Crystal record: Ca4Sb2Se (P-6m2)

The formula and the starting structure were drawn at random, so another structure may well be more stable.

Method
The geometry is from PBEsol (VASP, 450 eV cutoff) under symmetry constraints. Values from the machine-learned potential PET-OMat-S follow a separate relaxation.

Computing times, on virtual CPUs of a shared server
Method | k-points | One run
PBEsol (VASP) | 6×6×2 | not given
rSCAN (GPAW) | 6×6×2 | 9.9 min on 2 CPUs
HSE06@PBE (GPAW) | 3×3×1 | 66 s on 2 CPUs
PET-OMat-S | n/a | under 1 s on 1 CPU
One run is the wall time to compute the 7-atom cell from scratch, at fixed geometry with those k-points, plus any analysis of its bands, orbitals and charges, which differs between methods.

Structure
The crystal is hexagonal (P-6m2). Its primitive cell in POSCAR format:
Ca4Sb2Se
1.0
4.9508 0 0
-2.4754 4.2875 0
0 0 11.2019
Ca Se Sb
4 1 2
Direct
0.3333 0.6667 0.5
0.6667 0.3333 0.7506
0 0 0
0.6667 0.3333 0.2494
0.6667 0.3333 0.5
0.3333 0.6667 0.1695
0.3333 0.6667 0.8305

Stability
At 0 K, PBEsol finds no imaginary vibration at the zone centre.

Properties
Method | Formation energy (eV/atom) | Bulk modulus (GPa) | Shear modulus (GPa)
PBEsol | −1.157 | 35 | 11
PET-OMat-S | −1.158 | 33 | 9